Relaxed structures: Lu4N2S2Se

In Lu4N2S2Se, a fraction x of the S atoms was replaced by Te. Every composition used one cell of 9 atoms with 2 of these sites, and the atoms and the lattice relaxed.

Lu4N2S2Se (C2/m), relaxed in r2SCAN:
{"group": "C2/m", "cell": {"a": 12.642, "b": 3.744, "c": 9.74, "beta": 127.53}, "sites": [["Lu", "4i", 0.0623, 0.5, 0.8432], ["Lu", "4i", 0.2381, 0, 0.3543], ["N", "4i", 0.142, 0.5, 0.3657], ["S", "4i", 0.1759, 0, 0.7823], ["Se", "2a", 0, 0, 0]]}

Lu4N2S2Se (C2/m), relaxed in r2SCAN+D3(BJ):
{"group": "C2/m", "cell": {"a": 12.577, "b": 3.729, "c": 9.701, "beta": 127.63}, "sites": [["Lu", "4i", 0.0632, 0.5, 0.8445], ["Lu", "4i", 0.2385, 0, 0.3542], ["N", "4i", 0.1418, 0.5, 0.3653], ["S", "4i", 0.1758, 0, 0.7817], ["Se", "2a", 0, 0, 0]]}

Lu4N2TeSSe (Cm), relaxed in PBEsol:
{"group": "Cm", "cell": {"a": 12.981, "b": 3.815, "c": 10.011, "beta": 129.94}, "sites": [["Lu", "2a", 0.0603, 0.5, 0.8386], ["Lu", "2a", 0.2341, 0, 0.3642], ["Lu", "2a", 0.2564, 0.5, 0.6447], ["Lu", "2a", 0.4425, 0, 0.1352], ["N", "2a", 0.1434, 0.5, 0.3645], ["N", "2a", 0.3503, 0, 0.641], ["S", "2a", 0.1705, 0, 0.7786], ["Se", "2a", 0.0044, 0, 0.9949], ["Te", "2a", 0.3381, 0.5, 0.2383]]}

Lu4N2TeSSe (Cm), relaxed in r2SCAN+D3(BJ):
{"group": "Cm", "cell": {"a": 13.053, "b": 3.838, "c": 10.037, "beta": 129.92}, "sites": [["Lu", "2a", 0.0595, 0.5, 0.8378], ["Lu", "2a", 0.2342, 0, 0.3641], ["Lu", "2a", 0.2562, 0.5, 0.6438], ["Lu", "2a", 0.4433, 0, 0.1369], ["N", "2a", 0.1432, 0.5, 0.3643], ["N", "2a", 0.3509, 0, 0.6404], ["S", "2a", 0.169, 0, 0.7769], ["Se", "2a", 0.0034, 0, 0.9946], ["Te", "2a", 0.3403, 0.5, 0.2412]]}

Lu4N2Te2Se (C2/m), relaxed in PBEsol:
{"group": "C2/m", "cell": {"a": 13.466, "b": 3.906, "c": 10.217, "beta": 130.73}, "sites": [["Lu", "4i", 0.1253, 0, 0.3639], ["Lu", "4i", 0.1985, 0.5, 0.147], ["N", "4i", 0.2104, 0.5, 0.3617], ["Se", "2a", 0, 0, 0], ["Te", "4i", 0.1019, 0.5, 0.7619]]}

Lu4N2Te2Se (C2/m), relaxed in r2SCAN+D3(BJ):
{"group": "C2/m", "cell": {"a": 13.541, "b": 3.93, "c": 10.289, "beta": 130.95}, "sites": [["Lu", "4i", 0.1257, 0, 0.3639], ["Lu", "4i", 0.1994, 0.5, 0.1484], ["N", "4i", 0.2116, 0.5, 0.3619], ["Se", "2a", 0, 0, 0], ["Te", "4i", 0.1015, 0.5, 0.7608]]}
